Relaxed structures from a DFT study of the aqueous cleavage of the Sn-O bond of Sn(OH)3-OZn(OH)(H2O)2 (a cluster model of an oxide of In, Ga, Zn or Sn, such as IGZO or ITO) by water; 3 further explicit waters, hydrolysis

They can include metastable forms and fragments. Learned potentials proposed many of the starting structures.

The reactants' complex (16 H, 11 O, 1 Sn and 1 Zn atoms, singlet), relaxed in B3LYP-D4 in a continuum of water:
29
pbc="F F F"
O 0.548 -2.781 -2.502
Zn 0.201 -1.157 -1.26
O -0.301 0.589 -2.22
O -1.8 -1.82 -1.099
O 0.204 -0.839 0.706
Sn -0.894 0.767 1.629
O -0.944 -0.315 3.38
O 0.949 1.642 2.087
O -2.047 2.17 2.602
O -2.529 -0.234 0.797
O -0.822 1.925 -0.126
O 2.278 -0.774 -1.365
O 2.807 1.269 0.236
H 1.449 -3.144 -2.496
H -0.538 1.202 -1.422
H -1.11 0.512 -2.75
H -2.328 -1.686 -1.901
H -2.191 -1.2 -0.389
H -0.511 -1.171 3.248
H 1.234 1.375 2.974
H -2.182 2.936 2.025
H -0.049 -3.539 -2.385
H 1.112 -0.811 1.041
H -0.182 2.646 -0.022
H 3.659 1.194 0.69
H 2.512 0.001 -0.771
H 2.592 -0.537 -2.252
H 2.124 1.393 0.965
H -3.241 0.387 0.582

The products' complex (16 H, 11 O, 1 Sn and 1 Zn atoms, singlet), relaxed in B3LYP-D4 in a continuum of water:
29
pbc="F F F"
O 2.389 -2.496 2.248
Zn 1.025 -1.58 1.293
O 0.896 -1.845 -0.706
O -0.894 -2.039 1.81
O 1.195 0.426 1.569
Sn -1.882 0.929 -0.395
O -3.574 1.815 -1.006
O -1.046 -0.368 -1.719
O -2.732 -0.718 0.527
O 1.91 1.734 -0.699
O -0.647 2.368 -1.189
O -1.24 1.472 1.462
O 2.964 -0.528 -1.803
H 2.336 -3.449 2.092
H 1.695 -1.452 -1.155
H 0.123 -1.327 -1.085
H -1.086 -1.95 2.756
H -1.629 -1.536 1.319
H 1.591 0.887 0.783
H -0.585 0.117 -2.423
H -3.156 -1.308 -0.117
H 0.977 2.018 -0.929
H -4.349 1.316 -0.702
H -0.818 3.237 -0.793
H 2.957 -0.501 -2.772
H 0.285 0.84 1.64
H -1.772 1.033 2.146
H 2.633 0.357 -1.512
H 2.434 2.546 -0.639
